Relaxed structures from a DFT study of Zn on Si's site next to interstitial Cu in Si (Fd-3m)

They can include metastable forms and reference structures, such as a clean host or a free molecule. Learned potentials proposed many of the starting structures, and made any amorphous part.

A periodic cell (CuSi255Zn, charge -1), relaxed in DD-r2SCAN (8.5% exact exchange):
257
Lattice="-10.8755 10.8755 10.8755 10.8755 -10.8755 10.8755 10.8755 10.8755 -10.8755" pbc="T T T"
Si 9.516 9.516 -9.517
Si 10.878 8.161 -8.156
Si 8.156 10.875 -8.157
Si 9.52 6.802 -6.798
Si 6.796 9.514 -6.798
Si 5.438 5.436 -5.437
Si 10.877 5.442 -5.436
Si 8.158 8.157 -5.436
Si 8.153 13.594 -5.44
Si 9.518 4.082 -4.077
Si 6.796 6.797 -4.079
Si 12.234 6.8 -4.075
Si 4.077 9.514 -4.079
Si 9.516 9.516 -4.075
Si 6.784 12.234 -4.091
Si 5.435 2.728 -2.716
Si 10.878 2.721 -2.717
Si 2.721 5.445 -2.713
Si 8.158 5.442 -2.716
Si 13.597 5.432 -2.726
Si 5.438 8.157 -2.717
Si 10.882 8.164 -2.71
Si 2.718 10.875 -2.719
Si 8.138 10.878 -2.737
Si 5.435 13.595 -2.722
Si 2.718 16.294 -2.7
Si 14.953 1.361 -1.359
Si 6.798 4.082 -1.356
Si 12.235 4.082 -1.359
Si 17.673 4.075 -1.363
Si 4.077 6.802 -1.355
Si 9.518 6.801 -1.357
Si 14.945 6.795 -1.366
Si 1.357 9.516 -1.359
Si 6.799 9.516 -1.359
Si 4.078 12.234 -1.359
Si 9.49 12.234 -1.385
Si 6.792 14.955 -1.36
Si 9.528 1.361 -1.347
Si 1.357 14.941 -1.347
Si 5.436 0.002 -0.001
Si 10.882 0 0.008
Si 16.309 0 0.004
Si 2.719 2.719 -0.003
Si 8.158 2.721 0.003
Si 13.594 2.722 0.001
Si 0.002 5.436 -0.002
Si 5.438 5.442 0.003
Si 10.879 5.444 0.004
Si 16.311 5.435 -0.009
Si 2.719 8.161 0.004
Si 8.165 8.164 0.008
Si 5.44 10.876 0.001
Si 2.719 13.587 0.008
Si -0.003 16.311 0.003
Si 4.074 -1.355 1.359
Si 9.516 -1.36 1.361
Si 14.952 -1.361 1.361
Si 1.362 1.356 1.358
Si 6.796 1.36 1.36
Si 12.238 1.362 1.363
Si 17.672 1.359 1.359
Si -1.348 4.066 1.358
Si 4.078 4.078 1.358
Si 9.516 4.082 1.36
Si 14.953 4.082 1.36
Si 1.359 6.797 1.359
Si 6.8 6.8 1.36
Si 12.235 6.81 1.36
Si 4.08 9.518 1.361
Si 9.533 9.521 1.362
Si 1.357 12.232 1.363
Si 6.801 12.235 1.36
Si 4.078 14.953 1.361
Si 1.358 17.673 1.36
Si 5.429 -2.711 2.72
Si 16.311 -2.722 2.72
Si 2.718 0.001 2.72
Si 8.156 0 2.72
Si 13.593 -0.001 2.718
Si 0.007 2.711 2.72
Si 5.433 2.716 2.72
Si 10.875 2.722 2.72
Si 16.311 2.72 2.717
Si -2.7 5.419 2.719
Si 2.719 5.438 2.719
Si 8.149 5.432 2.722
Si 13.59 5.445 2.715
Si -0.002 8.158 2.717
Si 5.44 8.158 2.72
Si 10.884 8.158 2.741
Si 2.719 10.876 2.718
Si 8.165 10.876 2.719
Si -0.003 13.594 2.72
Si 5.44 13.594 2.719
Si -2.714 16.32 2.722
Si 2.718 16.313 2.72
Si 4.077 -4.078 4.08
Si 9.516 -4.081 4.079
Si 1.36 -1.358 4.08
Si 6.796 -1.358 4.08
Si 12.236 -1.361 4.077
Si -1.36 1.358 4.079
Si 4.076 1.358 4.08
Si 9.516 1.361 4.079
Si 14.949 1.36 4.075
Si 1.36 4.078 4.079
Si 6.791 4.074 4.078
Si 12.235 4.082 4.079
Si -1.36 6.798 4.077
Si 4.079 6.798 4.078
Si 9.509 6.795 4.07
Si 1.358 9.52 4.075
Si 6.802 9.518 4.077
Si -1.364 12.234 4.079
Si 4.08 12.234 4.077
Si 1.357 14.954 4.079
Si 2.719 -2.718 5.441
Si 8.158 -2.72 5.437
Si 13.595 -2.722 5.437
Si 0 0.001 5.441
Si 5.436 -0.001 5.441
Si 10.878 0 5.434
Si 16.305 -0.001 5.43
Si 2.718 2.718 5.441
Si 8.152 2.716 5.439
Si 13.592 2.72 5.437
Si -5.438 5.441 5.438
Si -0.001 5.441 5.435
Si 5.436 5.436 5.439
Si 10.866 5.435 5.436
Si -2.723 8.156 5.438
Si 2.719 8.165 5.43
Si 8.158 8.156 5.439
Si -0.002 10.878 5.437
Si 5.44 10.875 5.437
Si 10.884 10.854 5.437
Si -2.717 13.603 5.436
Si 2.719 13.591 5.434
Si 13.542 8.127 5.467
Si -5.409 10.928 5.467
Si 14.945 -6.79 6.8
Si 6.796 -4.078 6.798
Si 12.234 -4.082 6.795
Si 4.076 -1.358 6.802
Si 9.52 -1.358 6.792
Si 1.359 1.359 6.802
Si 6.794 1.359 6.801
Si 12.234 1.359 6.797
Si -1.361 4.079 6.793
Si 4.078 4.078 6.8
Si 9.512 4.075 6.799
Si 14.952 4.078 6.796
Si -4.077 6.796 6.799
Si 1.36 6.81 6.785
Si 6.797 6.798 6.797
Si 12.22 6.761 6.834
Si -1.36 9.518 6.796
Si 4.079 9.517 6.797
Si 9.509 9.525 6.8
Si -4.043 12.249 6.834
Si 1.359 12.235 6.797
Si 6.8 12.235 6.795
Si 4.077 14.949 6.792
Si 8.161 -0.003 8.15
Si 2.716 5.456 8.139
Si 8.158 -5.44 8.153
Si 5.438 -2.72 8.159
Si 10.877 -2.72 8.153
Si 2.718 0 8.166
Si -0.005 2.723 8.154
Si 5.43 2.712 8.166
Si 10.873 2.716 8.159
Si -2.719 5.437 8.158
Si 8.152 5.436 8.159
Si -5.438 8.156 8.154
Si -0.001 8.159 8.154
Si 5.436 8.155 8.159
Si 10.866 8.158 8.16
Si -2.7 10.876 8.176
Si 2.719 10.876 8.157
Si 8.149 10.872 8.162
Si 5.438 13.592 8.153
Si 12.235 -6.798 9.513
Si 9.518 -4.079 9.513
Si 1.362 -1.355 9.534
Si 6.799 -1.351 9.51
Si 4.073 1.357 9.534
Si 9.512 1.359 9.517
Si 1.36 4.104 9.491
Si 6.793 4.076 9.519
Si -6.799 6.798 9.517
Si -1.361 6.801 9.516
Si 4.078 6.794 9.517
Si 9.512 6.796 9.519
Si -4.08 9.518 9.517
Si 1.36 9.516 9.517
Si 6.791 9.517 9.521
Si -6.798 12.234 9.512
Si -0.027 0.026 10.85
Si 2.693 2.745 10.85
Si 8.158 -8.159 10.874
Si 2.74 -2.718 10.885
Si 8.159 -2.717 10.867
Si 5.436 -0.022 10.885
Si 10.872 -0.001 10.876
Si -2.723 2.723 10.872
Si 8.15 2.715 10.88
Si -5.441 5.441 10.876
Si -0.005 5.441 10.872
Si 5.43 5.429 10.883
Si -8.159 8.158 10.875
Si -2.722 8.159 10.876
Si 2.718 8.154 10.876
Si 8.152 8.155 10.878
Si 6.833 -4.115 12.221
Si 4.074 -1.356 12.239
Si 9.511 -1.36 12.236
Si 1.285 1.434 12.161
Si 6.783 1.359 12.236
Si -1.386 4.104 12.237
Si 4.073 4.061 12.238
Si 9.512 4.078 12.236
Si -4.092 6.81 12.236
Si 1.359 6.793 12.236
Si 6.794 6.794 12.235
Si 5.467 -2.748 13.542
Zn 2.592 0.126 13.469
Si 8.148 0.004 13.591
Si -0.027 2.745 13.569
Si 5.436 2.71 13.617
Si 2.718 5.429 13.594
Si -2.738 5.456 13.592
Si 0 8.154 13.594
Cu 3.919 -1.201 14.795
Si -1.343 1.357 14.949
Si 1.362 4.061 14.95
Si 6.799 4.085 14.946
Si 6.795 -6.798 14.953
Si 4.077 -4.074 14.954
Si 1.363 -1.356 14.951
Si 6.792 -1.359 14.954
Si 4.074 1.355 14.951
Si -4.076 4.078 14.955
Si 4.076 6.792 14.953
Si -2.711 2.712 16.307
Si 2.74 2.71 16.313
Si -5.437 5.436 16.313
Si 0.007 5.429 16.307
Si 4.077 -1.359 17.668
Si 1.359 1.359 17.66
Si -1.358 4.076 17.669
Si 2.715 0.004 19.025
Si 0.003 2.715 19.027
Si 1.359 -1.359 20.388
Si -1.36 1.359 20.388
Si 0 -0.001 21.749

A periodic cell (CuSi255Zn, charge +1, net moment 2 μB), relaxed in r2SCAN:
257
Lattice="-10.8885 10.8885 10.8885 10.8885 -10.8885 10.8885 10.8885 10.8885 -10.8885" pbc="T T T"
Si 10.887 10.887 -10.889
Si 9.527 9.527 -9.528
Si 10.888 8.166 -8.167
Si 8.167 10.887 -8.165
Si 6.805 9.527 -6.806
Si 8.167 8.165 -5.445
Si 13.608 8.165 -5.448
Si 5.447 10.884 -5.44
Si 5.448 16.326 -5.44
Si 4.083 4.085 -4.081
Si 6.8 6.808 -4.086
Si 12.246 6.807 -4.092
Si 9.523 9.54 -4.096
Si 6.805 12.25 -4.082
Si 5.444 2.719 -2.72
Si 2.722 5.443 -2.721
Si 8.161 5.438 -2.726
Si 13.621 5.456 -2.734
Si 5.442 8.165 -2.72
Si 10.895 8.188 -2.744
Si 8.167 10.89 -2.721
Si 5.441 13.607 -2.723
Si 4.084 1.36 -1.357
Si 1.36 4.082 -1.36
Si 6.805 4.082 -1.355
Si 12.255 4.09 -1.387
Si 4.082 6.805 -1.36
Si 9.504 6.853 -1.408
Si 1.359 9.526 -1.361
Si 6.8 9.531 -1.363
Si 4.079 12.249 -1.362
Si 4.081 17.693 -1.361
Si 5.446 0.002 0.004
Si 10.878 0.013 0.009
Si 16.336 -0.004 0.007
Si 2.721 2.722 0
Si 8.178 2.714 0.008
Si 13.659 2.709 -0.049
Si 0.001 5.436 0.008
Si 5.444 5.44 0.005
Si 10.875 5.495 -0.05
Si 2.722 8.166 0.001
Si 8.161 8.171 0.007
Si 0 10.888 0
Si 5.442 10.889 0.001
Si 2.721 13.61 0
Si 8.164 13.61 0
Si -0.002 16.333 0
Si 5.443 16.332 -0.001
Si 2.72 19.054 -0.001
Si 12.295 1.366 1.315
Si 9.531 4.13 1.315
Si 4.083 -1.362 1.362
Si 9.522 -1.354 1.376
Si 14.965 -1.361 1.363
Si 1.361 1.36 1.361
Si 6.811 1.357 1.376
Si 17.698 1.361 1.361
Si -1.36 4.079 1.366
Si 4.081 4.08 1.364
Si 14.997 4.09 1.355
Si 1.361 6.805 1.362
Si 6.805 6.8 1.363
Si 12.255 6.833 1.355
Si -1.359 9.528 1.362
Si 4.083 9.526 1.36
Si 9.526 9.533 1.361
Si 1.361 12.248 1.36
Si 6.803 12.251 1.36
Si 4.081 14.971 1.361
Si 1.359 17.693 1.361
Cu 12.078 3.915 1.532
Si 10.885 -2.724 2.725
Si 16.33 -2.722 2.726
Si 2.721 -0.001 2.721
Si 8.124 -0.042 2.748
Si 13.601 0.013 2.731
Si 0.001 2.721 2.724
Si 5.442 2.72 2.725
Si 16.337 2.718 2.727
Si -2.719 5.443 2.724
Si 2.721 5.444 2.723
Si 8.179 5.436 2.731
Si 13.66 5.495 2.736
Si 0 8.166 2.722
Si 5.444 8.165 2.726
Si 10.883 8.172 2.727
Si -2.717 10.895 2.719
Si 2.722 10.887 2.723
Si 8.163 10.891 2.724
Si -0.002 13.609 2.721
Si 5.443 13.611 2.721
Si -2.725 16.333 2.723
Si 2.713 16.325 2.72
Zn 10.741 2.575 2.87
Si 9.524 -4.084 4.086
Si 14.967 -4.082 4.084
Si 1.359 -1.361 4.081
Si 6.77 -1.395 4.093
Si 12.234 -1.354 4.088
Si -1.362 1.363 4.081
Si 4.081 1.359 4.086
Si 14.977 1.359 4.085
Si -4.079 4.084 4.084
Si 1.361 4.084 4.085
Si 6.811 4.069 4.088
Si 12.295 4.13 4.079
Si -1.359 6.806 4.084
Si 4.084 6.802 4.084
Si 9.525 6.812 4.085
Si -4.071 9.541 4.087
Si 1.361 9.527 4.083
Si 6.803 9.528 4.083
Si 4.082 12.249 4.081
Si -1.36 12.252 4.083
Si 1.356 14.967 4.081
Si -1.363 17.694 4.081
Si 4.068 17.68 4.082
Si 9.434 1.269 4.175
Si 10.888 -5.444 5.445
Si 16.33 -5.445 5.444
Si 13.606 -2.719 5.443
Si 0.002 0.006 5.438
Si -2.721 2.721 5.446
Si 2.721 2.723 5.445
Si 13.602 2.713 5.431
Si -0.001 5.445 5.446
Si 5.446 5.441 5.443
Si 10.879 5.436 5.431
Si -2.722 8.166 5.443
Si 2.72 8.165 5.444
Si 8.161 8.17 5.449
Si 13.603 8.171 5.449
Si -0.002 10.887 5.443
Si 5.442 10.89 5.444
Si -2.725 13.609 5.443
Si 2.72 13.609 5.44
Si -0.003 16.332 5.44
Si 5.442 16.331 5.441
Si 8.159 -2.732 5.451
Si 5.433 -0.006 5.451
Si 10.861 -0.041 5.486
Si 8.124 2.696 5.486
Si 9.529 -6.806 6.805
Si 6.801 -4.092 6.808
Si 12.248 -4.083 6.807
Si 4.074 -1.364 6.808
Si 9.517 -1.395 6.84
Si 14.967 -1.36 6.805
Si 1.359 1.364 6.805
Si 6.77 1.352 6.84
Si 12.234 1.357 6.799
Si -1.361 4.084 6.806
Si 4.083 4.082 6.807
Si 9.522 4.069 6.799
Si 14.965 4.082 6.805
Si -4.081 6.808 6.81
Si 1.361 6.806 6.808
Si 6.805 6.802 6.805
Si 12.247 6.8 6.805
Si -6.804 9.531 6.81
Si -1.361 9.527 6.805
Si 4.084 9.524 6.803
Si 9.527 9.528 6.806
Si 1.36 12.249 6.8
Si 6.817 12.246 6.793
Si -4.085 12.251 6.806
Si -1.363 14.972 6.8
Si 4.083 14.97 6.797
Si 5.464 13.618 8.145
Si 10.888 -8.166 8.167
Si 8.169 -5.446 8.168
Si 5.447 -2.718 8.163
Si 10.887 -2.743 8.188
Si 2.719 0.004 8.167
Si 8.159 -0.006 8.177
Si 13.606 0.002 8.163
Si -0.001 2.723 8.167
Si 5.422 2.722 8.187
Si 10.885 2.72 8.168
Si -2.722 5.443 8.168
Si 2.72 5.445 8.167
Si 8.167 5.441 8.163
Si 13.605 5.439 8.166
Si -5.447 8.165 8.168
Si -0.005 8.167 8.169
Si 5.441 8.165 8.168
Si 10.884 8.164 8.166
Si -8.168 10.889 8.168
Si -2.727 10.885 8.163
Si 2.714 10.885 8.163
Si 8.166 10.89 8.168
Si -0.006 13.607 8.161
Si 9.529 -9.528 9.527
Si 6.813 -6.807 9.526
Si 4.088 -4.077 9.522
Si 9.527 -4.097 9.541
Si 1.358 -1.352 9.526
Si 6.802 -1.364 9.536
Si -1.363 1.364 9.527
Si 4.069 1.362 9.541
Si 9.524 1.359 9.529
Si -4.086 4.085 9.527
Si 1.359 4.084 9.528
Si 6.803 4.082 9.527
Si 12.245 4.08 9.529
Si -1.363 6.807 9.531
Si 4.081 6.805 9.529
Si 9.526 6.802 9.526
Si -9.527 9.526 9.527
Si -4.083 9.528 9.532
Si 1.359 9.528 9.533
Si 6.807 9.524 9.526
Si -1.364 12.248 9.522
Si 4.128 12.227 9.482
Si 8.169 -8.168 10.89
Si 5.455 -5.432 10.877
Si 2.733 -2.709 10.877
Si 8.169 -2.723 10.891
Si -0.003 0.005 10.89
Si 5.442 0.004 10.891
Si 2.713 2.725 10.897
Si 8.165 2.723 10.889
Si -0.002 5.444 10.889
Si 5.443 5.445 10.89
Si -2.721 8.169 10.892
Si 2.716 8.167 10.894
Si 8.166 8.165 10.89
Si -1.364 4.085 12.249
Si 9.525 4.084 12.248
Si 6.802 6.806 12.248
Si 6.813 -4.082 12.252
Si 4.084 -1.352 12.252
Si 1.356 1.364 12.254
Si 6.805 1.364 12.251
Si 4.081 4.084 12.251
Si -4.085 6.806 12.251
Si 1.357 6.804 12.253
Si 5.465 -2.7 13.603
Si 2.72 0.005 13.613
Si -0.003 2.724 13.612
Si 5.443 2.723 13.611
Si -2.724 5.444 13.61
Si 2.721 5.444 13.612
Si -5.466 8.145 13.611
Si 4.13 -4.036 14.995
Si 1.36 -1.355 14.973
Si -1.36 1.362 14.97
Si 4.082 1.364 14.973
Si -4.084 4.082 14.969
Si 1.36 4.085 14.973
Si 6.803 4.084 14.971
Si -0.002 0.002 16.335
Si 5.442 0.001 16.332
Si -2.717 2.725 16.327
Si 2.722 2.722 16.335
Si 1.361 1.362 17.695

A periodic cell (CuSi255Zn, net moment 1 μB), relaxed in r2SCAN:
257
Lattice="-10.8885 10.8885 10.8885 10.8885 -10.8885 10.8885 10.8885 10.8885 -10.8885" pbc="T T T"
Si 9.528 9.529 -9.529
Si 10.896 8.174 -8.169
Si 8.166 10.888 -8.167
Si 9.539 6.819 -6.807
Si 5.448 5.453 -5.438
Si 8.166 8.169 -5.447
Si 5.445 16.329 -5.44
Si 4.088 4.114 -4.052
Si 9.531 4.084 -4.082
Si 6.806 6.813 -4.081
Si 12.249 6.804 -4.091
Si 4.081 9.528 -4.082
Si 9.524 9.53 -4.09
Si 6.792 12.251 -4.096
Si 4.081 14.97 -4.079
Si 5.448 2.728 -2.713
Si 8.162 5.442 -2.724
Si 13.602 5.424 -2.742
Si 2.722 5.464 -2.702
Si 5.444 8.17 -2.718
Si 10.878 8.158 -2.732
Si 2.721 10.888 -2.72
Si 8.146 10.886 -2.743
Si 5.443 13.61 -2.721
Si 2.721 16.321 -2.709
Si 4.082 1.362 -1.361
Si 6.806 4.085 -1.353
Si 12.249 4.075 -1.362
Si 9.523 6.801 -1.365
Si 14.992 6.762 -1.404
Si 1.359 9.528 -1.359
Si 6.804 9.53 -1.359
Si 12.237 9.528 -1.381
Si 4.083 12.249 -1.359
Si 9.488 12.266 -1.402
Si 1.36 14.964 -1.352
Si 9.539 1.359 -1.347
Si 4.083 6.819 -1.347
Si 0 0.001 -0.001
Si 5.443 0 -0.001
Si 10.896 -0.002 0.008
Si 16.333 -0.001 0
Si 2.721 2.724 -0.001
Si 8.166 2.719 0.003
Si 13.612 2.718 0
Si 5.444 5.448 0.004
Si 10.878 5.434 -0.008
Si 13.621 8.119 -0.047
Si 2.72 8.175 0.009
Si 8.168 8.163 -0.003
Si -0.003 10.888 0.002
Si 5.445 10.89 0.003
Si 2.722 13.605 0.006
Si -0.002 16.33 0.002
Si 4.082 -1.361 1.36
Si 9.528 -1.363 1.362
Si 14.971 -1.362 1.361
Si 1.359 1.363 1.36
Si 6.803 1.358 1.362
Si 12.253 1.359 1.365
Si 17.694 1.361 1.36
Si 4.081 4.084 1.362
Si 9.524 4.076 1.364
Si 14.969 4.079 1.362
Si 1.359 6.807 1.362
Si 6.804 6.807 1.364
Si 12.237 6.785 1.362
Si -1.365 9.531 1.365
Si 4.083 9.532 1.366
Si 9.529 9.526 1.36
Si 1.359 12.248 1.364
Si 6.809 12.249 1.362
Si -1.364 14.972 1.363
Si 4.085 14.97 1.362
Si 1.361 17.693 1.36
Si 5.444 -2.722 2.721
Si 10.889 -2.723 2.723
Si 16.331 -2.723 2.722
Si 2.722 0.002 2.72
Si 8.166 -0.001 2.722
Si 13.61 -0.002 2.724
Si -0.002 2.725 2.722
Si 5.437 2.715 2.721
Si 10.889 2.719 2.724
Si 16.333 2.721 2.723
Si 2.721 5.446 2.722
Si 8.146 5.424 2.72
Si 13.613 5.442 2.727
Si -0.003 8.168 2.722
Si 5.445 8.169 2.724
Si 2.72 10.89 2.724
Si 8.173 10.892 2.725
Si -0.004 13.61 2.722
Si 5.447 13.61 2.723
Si 2.722 16.331 2.721
Si -2.705 16.353 2.724
Si 10.854 8.126 2.76
Si 14.971 -4.084 4.085
Si 1.364 -1.357 4.081
Si 6.805 -1.363 4.083
Si 12.248 -1.363 4.086
Si 17.692 -1.361 4.081
Si -1.362 1.362 4.081
Si 4.079 1.359 4.083
Si 9.526 1.359 4.084
Si 14.968 1.361 4.081
Si -4.085 4.083 4.084
Si 1.359 4.085 4.083
Si 6.792 4.071 4.085
Si 12.247 4.081 4.086
Si -1.365 6.81 4.084
Si 4.083 6.807 4.082
Si 9.488 6.765 4.1
Si 14.966 6.8 4.096
Si 1.359 9.53 4.082
Si 6.809 9.528 4.083
Si 12.264 9.48 4.079
Si 4.085 12.248 4.081
Si -1.365 12.251 4.085
Si -4.055 15.004 4.087
Si 1.36 14.97 4.08
Si 2.724 -2.722 5.44
Si 8.168 -2.723 5.443
Si 13.609 -2.723 5.446
Si 0.001 0.002 5.442
Si 5.444 0 5.443
Si 10.887 0 5.447
Si 16.325 -0.002 5.438
Si -2.723 2.722 5.442
Si 2.722 2.724 5.444
Si 8.165 2.72 5.444
Si 13.61 2.721 5.446
Si -0.002 5.449 5.442
Si 5.443 5.445 5.443
Si -2.73 8.171 5.442
Si 2.722 8.172 5.439
Si -0.004 10.888 5.443
Si 5.447 10.889 5.444
Si -2.72 13.616 5.45
Si 2.72 13.604 5.438
Si 0 16.333 5.441
Si 10.89 5.439 5.454
Si 13.598 8.148 5.457
Si 8.165 8.169 5.451
Si -5.415 10.913 5.485
Si 6.808 -4.085 6.804
Si 12.248 -4.085 6.806
Si 4.081 -1.36 6.802
Si 9.524 -1.361 6.809
Si 1.358 1.363 6.803
Si 6.804 1.361 6.805
Si 12.248 1.361 6.807
Si -1.364 4.087 6.801
Si 4.081 4.087 6.804
Si 9.525 4.079 6.81
Si -4.086 6.808 6.806
Si 1.36 6.814 6.798
Si 6.803 6.805 6.809
Si 12.253 6.792 6.824
Si -1.364 9.529 6.806
Si 4.085 9.528 6.804
Si 9.538 9.531 6.803
Si 1.36 12.247 6.804
Si 6.813 12.248 6.803
Si -4.056 12.254 6.838
Si 4.087 14.96 6.793
Si 8.169 -5.445 8.166
Si 5.447 -2.714 8.163
Si 10.886 -2.722 8.168
Si 2.725 0.005 8.164
Si 8.162 0.003 8.17
Si 0.002 2.731 8.161
Si 5.445 2.726 8.162
Si 10.887 2.719 8.171
Si -2.723 5.447 8.166
Si 8.165 5.444 8.169
Si 2.721 5.457 8.155
Si -5.449 8.17 8.164
Si -0.002 8.168 8.164
Si 5.443 8.167 8.168
Si 10.889 8.165 8.169
Si -8.165 10.888 8.164
Si -2.705 10.89 8.187
Si 2.722 10.887 8.165
Si 8.17 10.887 8.166
Si 0 13.607 8.167
Si 5.447 13.608 8.164
Si 6.808 -6.807 9.526
Si 12.248 -6.805 9.526
Si 9.522 -4.08 9.53
Si 6.796 -1.353 9.537
Si 4.078 1.373 9.522
Si 9.523 1.362 9.532
Si -4.085 4.086 9.527
Si 1.364 4.101 9.514
Si 6.803 4.083 9.53
Si -6.805 6.806 9.528
Si -1.362 6.807 9.528
Si 4.083 6.806 9.528
Si 9.527 6.805 9.529
Si -9.526 9.529 9.527
Si -4.084 9.527 9.528
Si 1.361 9.527 9.527
Si 6.807 9.528 9.527
Si 4.085 12.247 9.525
Si -0.034 0.038 10.848
Si 8.168 -8.167 10.888
Si 5.447 -5.447 10.897
Si 10.886 -5.443 10.889
Si 8.158 -2.716 10.895
Si 5.417 0.013 10.9
Si -2.724 2.729 10.892
Si 2.71 2.735 10.87
Si 8.159 2.719 10.893
Si -5.445 5.446 10.89
Si 0.001 5.446 10.887
Si 5.439 5.442 10.892
Si -8.167 8.166 10.888
Si -2.723 8.167 10.889
Si 2.721 8.166 10.888
Si 8.165 8.166 10.889
Si 9.524 -6.802 12.249
Si 4.074 -1.396 12.214
Si 1.375 1.356 12.202
Si -4.082 6.804 12.25
Si 6.804 6.805 12.249
Si 6.796 -4.073 12.257
Si 6.793 1.368 12.263
Si -1.35 4.08 12.253
Si 4.082 4.076 12.253
Si 1.362 6.804 12.251
Cu 1.578 -1.212 12.397
Si 8.161 -5.44 13.613
Si 5.417 -2.71 13.624
Si 8.159 0.002 13.613
Si 0.02 2.702 13.594
Si 5.473 2.762 13.636
Si -2.718 5.443 13.609
Si 2.723 5.442 13.61
Zn 2.792 0.174 13.786
Si 6.793 -1.347 14.979
Si -1.341 1.356 14.966
Si -4.076 4.08 14.971
Si 1.374 4.068 14.969
Si -6.804 6.803 14.969
Si -1.358 6.801 14.973
Si 4.175 1.442 15.053
Si 0.02 -0.017 16.313
Si -2.711 2.717 16.328
Si -5.442 5.442 16.33
Si 0.007 5.436 16.327
Si 2.75 2.755 16.366
Si 4.082 -1.358 17.686
Si 1.374 1.358 17.678
Si -1.355 4.08 17.691
Si 0.007 2.716 19.047
Si -1.358 1.362 20.412
